Relaxed structures from a DFT study of Tl on In's site at the inversion domain boundary of the type IDB* on (10-10) in InN (P63mc)

They can include metastable forms and reference structures, such as a clean host or a free molecule. Learned potentials proposed many of the starting structures, and made any amorphous part.

A guest at one site (In143N144Tl), relaxed in r2SCAN:
288
Lattice="10.6427 0 0 0 11.4441 0 0 0 36.9844" pbc="T T T"
In 3.558 0.009 0.948
In 10.633 0.009 0.948
In 7.095 0.011 0.959
N 3.554 3.565 0.959
N 7.095 3.561 0.962
N 10.637 3.565 0.959
In 3.553 5.733 0.959
In 7.095 5.732 0.963
In 10.638 5.733 0.959
N -0.001 9.283 0.959
N 3.549 9.283 0.959
N 7.095 9.285 0.962
N 1.774 0.728 1.913
N 5.322 0.699 1.987
N 8.869 0.699 1.987
In 1.774 2.89 1.981
In 5.322 2.87 1.986
In 8.869 2.87 1.986
N 1.774 6.41 1.981
N 5.323 6.424 1.988
N 8.868 6.424 1.988
In 1.774 8.58 1.971
In 5.322 8.593 1.985
In 8.869 8.593 1.986
Tl 1.774 0.009 4.04
In 5.332 0.009 4.036
In 8.858 0.009 4.036
N 1.774 3.565 4.037
N 5.327 3.565 4.033
N 8.864 3.565 4.033
In 1.774 5.742 4.039
In 5.326 5.733 4.037
In 8.865 5.733 4.037
N 1.774 9.196 4.036
N 5.322 9.282 4.036
N 8.869 9.282 4.036
N 3.61 0.728 5.103
N 7.095 0.699 5.067
N 10.581 0.728 5.103
In 3.552 2.887 5.058
In 7.095 2.865 5.055
In 10.639 2.887 5.058
N 3.553 6.408 5.067
N 7.095 6.423 5.064
N 10.637 6.408 5.067
In 3.56 8.574 5.062
In 7.095 8.589 5.056
In 10.631 8.574 5.062
In 3.554 0.011 7.139
In 7.095 0.014 7.123
In 10.636 0.011 7.139
N 0 3.572 7.114
N 3.548 3.572 7.114
N 7.095 3.568 7.106
In -0.001 5.734 7.127
In 3.549 5.734 7.127
In 7.095 5.734 7.121
N 3.549 9.29 7.107
N 7.095 9.293 7.105
N 10.641 9.291 7.107
N 1.774 0.685 8.118
N 5.328 0.686 8.126
N 8.863 0.686 8.126
In 1.774 2.893 8.109
In 5.323 2.892 8.11
In 8.868 2.892 8.11
N 1.774 6.412 8.114
N 5.324 6.411 8.115
N 8.867 6.411 8.115
In 1.774 8.617 8.107
In 5.324 8.617 8.11
In 8.867 8.617 8.11
In 1.774 0.671 10.279
In 5.324 0.672 10.284
In 8.866 0.672 10.283
N 1.774 2.877 10.27
N 5.322 2.879 10.272
N 8.869 2.879 10.272
In 1.774 6.394 10.275
In 5.322 6.392 10.276
In 8.869 6.392 10.276
N 1.774 8.601 10.268
N 5.322 8.599 10.27
N 8.869 8.599 10.27
In 0 3.553 11.261
In 3.547 3.553 11.261
In 7.095 3.554 11.263
N 0.001 5.718 11.275
N 3.547 5.718 11.275
N 7.095 5.718 11.277
In 0 9.275 11.26
In 3.548 9.275 11.26
In 7.095 9.274 11.263
N 0 11.439 11.278
N 3.548 11.439 11.278
N 7.095 11.438 11.284
In 0 0.699 13.327
In 3.548 0.699 13.327
In 7.095 0.699 13.331
N 0 2.866 13.318
N 3.548 2.866 13.318
N 7.095 2.866 13.319
In 0 6.421 13.325
In 3.548 6.421 13.325
In 7.095 6.42 13.326
N 0 8.588 13.317
N 3.548 8.588 13.317
N 7.095 8.587 13.319
N 1.774 0.003 14.342
N 5.321 0.003 14.343
N 8.87 0.003 14.343
In 1.774 3.554 14.339
In 5.321 3.554 14.339
In 8.869 3.554 14.339
N 1.774 5.725 14.341
N 5.321 5.725 14.341
N 8.87 5.725 14.341
In 1.774 9.276 14.338
In 5.321 9.276 14.339
In 8.869 9.276 14.339
In 1.774 0.694 16.391
In 5.321 0.694 16.392
In 8.869 0.694 16.392
N 1.774 2.864 16.388
N 5.321 2.864 16.389
N 8.869 2.865 16.389
In 1.774 6.416 16.39
In 5.321 6.416 16.39
In 8.869 6.416 16.39
N 1.774 8.586 16.388
N 5.321 8.586 16.388
N 8.869 8.586 16.388
N 0 0.003 17.413
N 3.547 0.003 17.413
N 7.095 0.003 17.412
In 0 3.555 17.411
In 3.548 3.555 17.411
In 7.095 3.555 17.411
N 0 5.725 17.412
N 3.548 5.725 17.412
N 7.095 5.725 17.411
In 0 9.276 17.411
In 3.548 9.276 17.411
In 7.095 9.276 17.411
In 0 0.693 19.461
In 3.548 0.693 19.46
In 7.095 0.693 19.46
N 0 2.864 19.459
N 3.548 2.864 19.459
N 7.095 2.864 19.459
In 0 6.415 19.46
In 3.548 6.415 19.46
In 7.095 6.415 19.46
N 0 8.586 19.459
N 3.548 8.586 19.459
N 7.095 8.586 19.459
N 1.774 0.003 20.483
N 5.321 0.003 20.483
N 8.869 0.003 20.482
In 1.774 3.555 20.481
In 5.321 3.555 20.481
In 8.869 3.555 20.481
N 1.774 5.725 20.482
N 5.321 5.725 20.482
N 8.869 5.725 20.482
In 1.774 9.277 20.481
In 5.321 9.277 20.481
In 8.869 9.277 20.481
In 1.774 0.692 22.532
In 5.321 0.692 22.532
In 8.869 0.692 22.532
N 1.774 2.863 22.53
N 5.321 2.863 22.53
N 8.869 2.863 22.53
In 1.774 6.414 22.532
In 5.321 6.414 22.532
In 8.869 6.414 22.532
N 1.774 8.585 22.529
N 5.321 8.585 22.529
N 8.869 8.585 22.529
In 0 3.559 23.545
In 3.548 3.559 23.545
In 7.095 3.559 23.545
In 0 9.281 23.545
In 3.548 9.281 23.545
In 7.095 9.281 23.545
N 0 0.004 23.552
N 3.548 0.004 23.552
N 7.095 0.004 23.552
N 0 5.726 23.553
N 3.548 5.726 23.553
N 7.095 5.726 23.553
In 0 0.691 25.609
In 3.548 0.691 25.609
In 7.095 0.691 25.609
N 0 2.855 25.595
N 3.548 2.855 25.594
N 7.095 2.855 25.595
In 0 6.413 25.609
In 3.548 6.413 25.609
In 7.095 6.413 25.609
N 0 8.577 25.594
N 3.548 8.577 25.594
N 7.095 8.577 25.594
N 1.774 0.015 26.599
N 5.321 0.015 26.598
N 8.869 0.015 26.598
In 1.774 3.531 26.595
In 5.321 3.531 26.594
In 8.869 3.531 26.594
N 1.774 5.738 26.6
N 5.321 5.738 26.599
N 8.869 5.738 26.599
In 1.774 9.253 26.594
In 5.321 9.253 26.594
In 8.869 9.253 26.594
In 1.774 0.035 28.759
In 5.321 0.035 28.758
In 8.87 0.035 28.758
N 1.774 3.55 28.755
N 5.321 3.55 28.755
N 8.869 3.55 28.755
In 1.774 5.757 28.76
In 5.321 5.757 28.76
In 8.869 5.757 28.76
N 1.774 9.272 28.755
N 5.321 9.272 28.754
N 8.869 9.272 28.754
In 0 2.875 29.746
In 3.548 2.875 29.746
In 7.095 2.875 29.745
In 0 8.597 29.745
In 3.548 8.597 29.745
In 7.095 8.597 29.744
N 0 0.71 29.759
N 3.548 0.71 29.759
N 7.095 0.711 29.756
N 0 6.432 29.76
N 3.548 6.432 29.76
N 7.095 6.432 29.759
In 0 0.007 31.808
In 3.548 0.007 31.808
In 7.095 0.006 31.804
N 0 3.562 31.802
N 3.548 3.562 31.802
N 7.095 3.562 31.801
In 0 5.729 31.81
In 3.548 5.729 31.81
In 7.095 5.729 31.809
N 0 9.284 31.802
N 3.548 9.284 31.802
N 7.095 9.283 31.8
N 1.774 0.702 32.823
N 5.323 0.703 32.82
N 8.868 0.703 32.82
In 1.774 2.873 32.824
In 5.322 2.874 32.822
In 8.869 2.874 32.822
N 1.774 6.424 32.826
N 5.322 6.424 32.825
N 8.869 6.424 32.825
In 1.774 8.595 32.823
In 5.322 8.595 32.822
In 8.868 8.595 32.822
In 1.774 0.011 34.872
In 5.325 0.01 34.867
In 8.865 0.01 34.868
N 1.774 3.562 34.874
N 5.322 3.562 34.872
N 8.868 3.563 34.872
In 1.774 5.732 34.875
In 5.322 5.732 34.874
In 8.868 5.732 34.874
N 1.774 9.285 34.873
N 5.323 9.284 34.872
N 8.867 9.284 34.872
N 3.553 0.701 35.885
N 7.095 0.702 35.896
N 10.638 0.702 35.885
In -0.001 2.872 35.896
In 3.549 2.871 35.896
In 7.095 2.873 35.897
N -0.001 6.424 35.896
N 3.549 6.424 35.896
N 7.095 6.423 35.899
In -0.001 8.594 35.893
In 3.549 8.594 35.893
In 7.095 8.593 35.898

A guest at one site (In143N144Tl), relaxed in r2SCAN:
288
Lattice="10.6427 0 0 0 11.4441 0 0 0 36.9844" pbc="T T T"
N 3.609 3.592 0.925
N 10.58 3.592 0.925
In 7.095 0.013 0.963
N 7.095 3.563 0.96
In 7.095 5.733 0.965
In 3.552 5.754 0.962
In 10.638 5.754 0.962
N 3.553 9.272 0.96
N 7.095 9.287 0.963
N 10.637 9.272 0.96
In 3.56 11.442 0.957
In 10.63 11.442 0.957
N 1.773 0.613 1.991
N 5.322 0.7 1.991
N 8.868 0.7 1.991
Tl 1.773 2.869 1.99
In 5.332 2.87 1.992
In 8.857 2.87 1.991
N 1.774 6.427 1.991
N 5.326 6.427 1.994
N 8.864 6.427 1.994
In 1.774 8.602 1.989
In 5.326 8.594 1.991
In 8.864 8.594 1.991
In 5.321 0.013 4.042
In 8.868 0.013 4.042
N 5.321 3.562 4.041
N 8.868 3.562 4.041
In 5.322 5.734 4.041
In 8.868 5.734 4.042
In 1.774 5.754 4.047
N 1.774 9.273 4.046
N 5.323 9.287 4.039
N 8.867 9.287 4.039
In 1.774 -0.001 4.057
N 1.773 3.591 4.116
N 3.548 0.699 5.067
N 7.095 0.701 5.065
N 10.641 0.699 5.067
In 3.557 2.866 5.073
In 7.095 2.868 5.061
In 10.632 2.866 5.073
N 3.553 6.426 5.068
N 7.095 6.422 5.065
N 10.637 6.426 5.068
In 3.552 8.59 5.061
In 7.095 8.589 5.057
In 10.638 8.59 5.061
In 3.549 0.015 7.126
In 7.095 0.014 7.122
In 10.641 0.015 7.126
N 3.552 3.572 7.12
N 7.095 3.572 7.11
N 10.637 3.572 7.12
In 3.549 5.736 7.123
In 7.095 5.737 7.122
In 10.641 5.736 7.123
N -0.001 9.295 7.11
N 3.548 9.294 7.109
N 7.095 9.293 7.107
N 1.774 0.69 8.114
N 5.323 0.689 8.116
N 8.867 0.689 8.116
In 1.774 2.898 8.111
In 5.325 2.896 8.116
In 8.865 2.896 8.116
N 1.774 6.411 8.112
N 5.322 6.412 8.114
N 8.868 6.412 8.114
In 1.774 8.618 8.107
In 5.322 8.618 8.109
In 8.868 8.618 8.109
In 1.773 0.67 10.275
In 5.322 0.668 10.277
In 8.868 0.668 10.277
N 1.773 2.876 10.272
N 5.322 2.874 10.275
N 8.867 2.874 10.275
In 1.773 6.391 10.273
In 5.321 6.392 10.275
In 8.868 6.391 10.275
N 1.773 8.598 10.268
N 5.321 8.598 10.27
N 8.868 8.598 10.27
In 0 3.551 11.262
In 3.547 3.551 11.262
In 7.095 3.551 11.265
N 0 5.716 11.274
N 3.547 5.716 11.274
N 7.095 5.716 11.275
In 0 9.273 11.26
In 3.547 9.273 11.26
In 7.095 9.272 11.261
N 0 11.437 11.275
N 3.547 11.437 11.275
N 7.095 11.437 11.277
In 0 0.697 13.324
In 3.547 0.697 13.324
In 7.095 0.697 13.325
N 0 2.864 13.318
N 3.547 2.864 13.318
N 7.095 2.864 13.32
In 0 6.419 13.323
In 3.547 6.419 13.323
In 7.095 6.419 13.325
N 0 8.586 13.316
N 3.547 8.586 13.316
N 7.095 8.586 13.318
N 1.773 0.001 14.34
N 5.321 0.001 14.34
N 8.869 0.001 14.34
In 1.773 3.553 14.338
In 5.32 3.553 14.339
In 8.869 3.553 14.339
N 1.773 5.724 14.34
N 5.321 5.724 14.34
N 8.869 5.724 14.34
In 1.773 9.275 14.337
In 5.321 9.275 14.338
In 8.869 9.275 14.338
In 1.773 0.693 16.389
In 5.321 0.693 16.389
In 8.869 0.693 16.389
N 1.773 2.863 16.388
N 5.321 2.863 16.388
N 8.869 2.863 16.388
In 1.773 6.415 16.388
In 5.321 6.415 16.389
In 8.869 6.415 16.389
N 1.773 8.585 16.387
N 5.321 8.585 16.387
N 8.869 8.585 16.387
N 0 0.002 17.411
N 3.547 0.002 17.411
N 7.095 0.002 17.411
In 0 3.554 17.41
In 3.547 3.554 17.41
In 7.095 3.554 17.41
N 0 5.724 17.41
N 3.547 5.724 17.41
N 7.095 5.724 17.41
In 0 9.276 17.41
In 3.547 9.276 17.41
In 7.095 9.276 17.41
In 0 0.693 19.459
In 3.547 0.693 19.459
In 7.095 0.693 19.459
N 0 2.863 19.458
N 3.547 2.863 19.458
N 7.095 2.863 19.458
In 0 6.415 19.459
In 3.547 6.415 19.459
In 7.095 6.415 19.459
N 0 8.585 19.458
N 3.547 8.585 19.458
N 7.095 8.585 19.458
N 1.773 0.002 20.481
N 5.321 0.002 20.481
N 8.869 0.002 20.481
In 1.773 3.554 20.48
In 5.321 3.554 20.48
In 8.869 3.554 20.48
N 1.774 5.725 20.481
N 5.321 5.725 20.481
N 8.869 5.725 20.481
In 1.774 9.276 20.48
In 5.321 9.276 20.48
In 8.869 9.276 20.48
In 1.774 0.692 22.531
In 5.321 0.692 22.531
In 8.869 0.692 22.531
N 1.774 2.863 22.528
N 5.321 2.863 22.529
N 8.869 2.863 22.529
In 1.774 6.414 22.531
In 5.321 6.414 22.531
In 8.869 6.414 22.531
N 1.774 8.585 22.529
N 5.321 8.585 22.529
N 8.869 8.585 22.529
In 0 3.559 23.544
In 3.547 3.559 23.544
In 7.095 3.559 23.544
In 0 9.281 23.545
In 3.547 9.281 23.545
In 7.095 9.281 23.545
N 0 0.004 23.552
N 3.547 0.004 23.552
N 7.095 0.004 23.552
N 0 5.726 23.552
N 3.547 5.726 23.552
N 7.095 5.726 23.552
In 0 0.69 25.608
In 3.547 0.69 25.608
In 7.095 0.69 25.608
N 0 2.855 25.593
N 3.547 2.855 25.593
N 7.095 2.855 25.593
In 0 6.413 25.608
In 3.547 6.413 25.608
In 7.095 6.413 25.608
N 0 8.578 25.594
N 3.547 8.578 25.594
N 7.095 8.578 25.594
N 1.774 0.015 26.599
N 5.321 0.015 26.599
N 8.869 0.015 26.599
In 1.774 3.531 26.593
In 5.321 3.531 26.592
In 8.869 3.531 26.592
N 1.774 5.738 26.599
N 5.321 5.738 26.598
N 8.869 5.738 26.598
In 1.774 9.253 26.594
In 5.321 9.253 26.594
In 8.869 9.253 26.594
In 1.774 0.034 28.76
In 5.321 0.034 28.759
In 8.869 0.034 28.759
N 1.774 3.55 28.753
N 5.32 3.55 28.752
N 8.87 3.55 28.752
In 1.774 5.757 28.76
In 5.321 5.757 28.759
In 8.869 5.757 28.759
N 1.774 9.272 28.755
N 5.321 9.272 28.754
N 8.869 9.272 28.754
In 0 2.875 29.743
In 3.547 2.875 29.743
In 7.095 2.875 29.74
In 0 8.597 29.746
In 3.548 8.597 29.746
In 7.095 8.597 29.744
N 0 0.71 29.76
N 3.547 0.71 29.76
N 7.095 0.71 29.758
N 0 6.432 29.76
N 3.548 6.432 29.76
N 7.095 6.432 29.758
In 0 0.006 31.809
In 3.547 0.006 31.809
In 7.095 0.006 31.807
N 0 3.562 31.799
N 3.548 3.562 31.799
N 7.095 3.563 31.794
In 0 5.729 31.809
In 3.548 5.729 31.809
In 7.095 5.729 31.807
N 0 9.283 31.802
N 3.548 9.283 31.802
N 7.095 9.283 31.8
N 1.774 0.702 32.826
N 5.322 0.702 32.824
N 8.868 0.702 32.824
In 1.774 2.874 32.819
In 5.324 2.873 32.815
In 8.866 2.873 32.815
N 1.774 6.424 32.825
N 5.322 6.425 32.825
N 8.868 6.425 32.825
In 1.774 8.595 32.823
In 5.322 8.595 32.823
In 8.868 8.595 32.823
In 1.774 0.012 34.876
In 5.324 0.011 34.873
In 8.866 0.011 34.873
N 1.774 3.561 34.871
N 5.328 3.563 34.862
N 8.862 3.563 34.862
In 1.774 5.732 34.875
In 5.323 5.732 34.874
In 8.868 5.732 34.874
N 1.774 9.287 34.873
N 5.323 9.286 34.873
N 8.867 9.286 34.873
N 3.549 0.701 35.898
N 7.095 0.703 35.899
N 10.641 0.701 35.898
In 3.554 2.871 35.881
In 7.095 2.875 35.896
In 10.636 2.871 35.881
N 0 6.427 35.892
N 3.548 6.427 35.893
N 7.095 6.424 35.9
In 3.549 8.595 35.893
In 7.095 8.594 35.899
In 10.642 8.595 35.893

A guest at one site (In143N144Tl), relaxed in r2SCAN:
288
Lattice="10.6427 0 0 0 11.4441 0 0 0 36.9844" pbc="T T T"
Tl 0.001 0.009 0.965
In 3.559 0.009 0.963
In 7.085 0.009 0.962
N 0 3.565 0.964
N 3.553 3.566 0.961
N 7.09 3.566 0.961
In 0 5.741 0.965
In 3.553 5.733 0.963
In 7.091 5.733 0.963
N 0.001 9.196 0.963
N 3.549 9.283 0.964
N 7.095 9.283 0.964
N 1.837 0.73 2.03
N 5.322 0.701 1.994
N 8.807 0.73 2.029
In 1.778 2.891 1.992
In 5.322 2.87 1.989
In 8.865 2.891 1.992
N 1.78 6.41 1.994
N 5.322 6.425 1.992
N 8.864 6.41 1.994
In 1.787 8.579 1.996
In 5.322 8.594 1.99
In 8.857 8.579 1.996
In 5.322 0.014 4.044
N 1.774 3.566 4.046
N 5.322 3.562 4.039
N 8.869 3.566 4.046
In 1.775 5.734 4.048
In 5.322 5.733 4.041
In 8.868 5.734 4.048
N 1.776 9.283 4.041
N 5.322 9.286 4.039
N 8.867 9.283 4.04
In 1.781 0.01 4.059
In 8.862 0.01 4.058
N 0 0.698 5.067
N 3.554 0.7 5.077
N 7.089 0.7 5.077
In 0 2.866 5.058
In 3.549 2.867 5.059
In 7.094 2.867 5.059
N 0 6.424 5.066
N 3.55 6.423 5.066
N 7.093 6.423 5.066
In 0 8.59 5.056
In 3.55 8.59 5.059
In 7.093 8.59 5.059
In 0 0.014 7.126
In 3.55 0.013 7.13
In 7.093 0.013 7.129
N 0 3.57 7.108
N 3.549 3.571 7.108
N 7.095 3.571 7.108
In 0 5.735 7.122
In 3.548 5.735 7.122
In 7.095 5.735 7.122
N 0 9.293 7.106
N 3.548 9.292 7.109
N 7.095 9.292 7.109
N 1.774 0.688 8.115
N 5.322 0.689 8.121
N 8.869 0.689 8.115
In 1.774 2.896 8.108
In 5.322 2.895 8.11
In 8.869 2.896 8.108
N 1.774 6.41 8.112
N 5.322 6.41 8.114
N 8.869 6.41 8.112
In 1.774 8.617 8.107
In 5.322 8.616 8.109
In 8.87 8.617 8.107
In 1.774 0.671 10.276
In 5.322 0.671 10.28
In 8.869 0.671 10.276
N 1.774 2.877 10.269
N 5.322 2.878 10.271
N 8.869 2.877 10.269
In 1.774 6.392 10.273
In 5.322 6.391 10.275
In 8.869 6.392 10.273
N 1.774 8.599 10.268
N 5.322 8.598 10.27
N 8.869 8.599 10.268
In 0 3.552 11.26
In 3.547 3.552 11.26
In 7.096 3.552 11.26
N 0 5.717 11.274
N 3.547 5.717 11.274
N 7.096 5.717 11.274
In 0 9.274 11.259
In 3.548 9.273 11.259
In 7.096 9.273 11.259
N 0 11.438 11.275
N 3.547 11.438 11.276
N 7.096 11.438 11.276
In 0 0.698 13.324
In 3.547 0.698 13.325
In 7.096 0.698 13.325
N 0 2.865 13.316
N 3.548 2.865 13.316
N 7.096 2.865 13.317
In 0 6.42 13.323
In 3.548 6.42 13.323
In 7.096 6.42 13.324
N 0 8.587 13.315
N 3.548 8.587 13.316
N 7.096 8.587 13.316
N 1.774 0.002 14.34
N 5.322 0.002 14.34
N 8.87 0.002 14.34
In 1.774 3.553 14.337
In 5.322 3.553 14.337
In 8.869 3.553 14.337
N 1.774 5.724 14.339
N 5.322 5.724 14.339
N 8.869 5.724 14.339
In 1.774 9.275 14.337
In 5.322 9.275 14.337
In 8.869 9.275 14.337
In 1.774 0.694 16.388
In 5.322 0.694 16.388
In 8.869 0.693 16.388
N 1.774 2.864 16.387
N 5.322 2.864 16.387
N 8.869 2.864 16.387
In 1.774 6.416 16.388
In 5.322 6.416 16.388
In 8.869 6.416 16.388
N 1.774 8.586 16.386
N 5.322 8.586 16.386
N 8.869 8.586 16.386
N 0 0.002 17.41
N 3.548 0.002 17.41
N 7.095 0.002 17.41
In 0 3.554 17.409
In 3.548 3.554 17.409
In 7.095 3.554 17.409
N 0 5.724 17.41
N 3.548 5.724 17.41
N 7.095 5.724 17.41
In 0 9.276 17.409
In 3.548 9.276 17.409
In 7.095 9.276 17.409
In 0 0.693 19.458
In 3.548 0.693 19.458
In 7.095 0.693 19.458
N 0 2.863 19.457
N 3.548 2.863 19.457
N 7.095 2.863 19.457
In 0 6.415 19.458
In 3.548 6.415 19.458
In 7.095 6.415 19.458
N 0 8.585 19.457
N 3.548 8.585 19.457
N 7.095 8.585 19.457
N 1.774 0.002 20.48
N 5.322 0.002 20.48
N 8.869 0.002 20.48
In 1.774 3.554 20.479
In 5.322 3.554 20.479
In 8.869 3.554 20.479
N 1.774 5.724 20.48
N 5.322 5.724 20.48
N 8.869 5.724 20.48
In 1.774 9.276 20.479
In 5.322 9.276 20.479
In 8.869 9.276 20.479
In 1.774 0.692 22.53
In 5.322 0.692 22.53
In 8.869 0.692 22.53
N 1.774 2.863 22.528
N 5.322 2.863 22.528
N 8.869 2.863 22.528
In 1.774 6.414 22.53
In 5.322 6.414 22.53
In 8.869 6.414 22.53
N 1.774 8.585 22.528
N 5.322 8.585 22.528
N 8.869 8.585 22.528
N 3.548 0.003 23.55
N 7.096 0.003 23.55
In 0 3.558 23.544
In 3.548 3.558 23.544
In 7.096 3.558 23.544
In 0 9.28 23.544
In 3.548 9.28 23.543
In 7.096 9.28 23.543
N 0 0.003 23.551
N 0 5.725 23.551
N 3.548 5.725 23.551
N 7.096 5.725 23.551
In 0 0.69 25.607
In 3.547 0.69 25.606
In 7.096 0.69 25.606
N 0 2.855 25.593
N 3.548 2.855 25.593
N 7.096 2.855 25.593
In 0 6.412 25.608
In 3.548 6.412 25.607
In 7.096 6.412 25.607
N 0 8.577 25.593
N 3.547 8.576 25.592
N 7.096 8.576 25.592
N 1.774 0.015 26.597
N 5.322 0.014 26.594
N 8.869 0.015 26.597
In 1.774 3.53 26.594
In 5.322 3.53 26.592
In 8.869 3.53 26.594
N 1.774 5.737 26.599
N 5.322 5.737 26.597
N 8.869 5.737 26.599
In 1.774 9.252 26.593
In 5.322 9.251 26.591
In 8.869 9.252 26.593
In 1.774 0.035 28.757
In 5.322 0.035 28.753
In 8.869 0.035 28.757
N 1.774 3.55 28.754
N 8.869 3.55 28.754
N 5.322 3.55 28.753
In 1.774 5.757 28.759
In 5.322 5.757 28.758
In 8.869 5.757 28.759
N 1.774 9.272 28.754
N 5.322 9.272 28.752
N 8.869 9.272 28.754
In 0 2.875 29.746
In 3.548 2.875 29.744
In 7.095 2.875 29.744
In 0 8.597 29.744
In 3.548 8.596 29.743
In 7.095 8.596 29.743
N 0 0.71 29.756
N 3.549 0.711 29.754
N 7.094 0.711 29.754
N 0 6.432 29.76
N 3.548 6.432 29.759
N 7.095 6.432 29.759
In 0 0.008 31.806
In 3.551 0.006 31.801
In 7.092 0.006 31.801
N 0 3.561 31.803
N 3.549 3.562 31.8
N 7.095 3.562 31.8
In 0 5.728 31.81
In 3.549 5.729 31.808
In 7.095 5.729 31.808
N 0 9.284 31.801
N 3.55 9.283 31.8
N 7.093 9.283 31.8
N 1.779 0.702 32.813
N 5.322 0.702 32.823
N 8.864 0.702 32.813
In 1.775 2.873 32.822
In 5.321 2.874 32.823
In 8.868 2.873 32.822
N 1.775 6.425 32.824
N 5.322 6.423 32.827
N 8.868 6.425 32.824
In 1.775 8.595 32.819
In 5.322 8.594 32.824
In 8.868 8.595 32.82
In 1.784 0.008 34.86
In 5.322 0.011 34.872
In 8.859 0.008 34.86
N 1.78 3.565 34.871
N 5.322 3.561 34.874
N 8.863 3.565 34.871
In 1.779 5.733 34.872
In 5.322 5.731 34.876
In 8.864 5.733 34.872
N 1.775 9.283 34.871
N 5.322 9.285 34.874
N 8.868 9.283 34.871
N 0 0.729 35.823
N 3.548 0.7 35.898
N 7.095 0.7 35.898
In 0 2.891 35.893
In 3.548 2.872 35.899
In 7.095 2.872 35.899
N 0 6.411 35.893
N 3.549 6.425 35.899
N 7.094 6.425 35.899
In 0 8.581 35.883
In 3.548 8.595 35.898
In 7.095 8.595 35.898
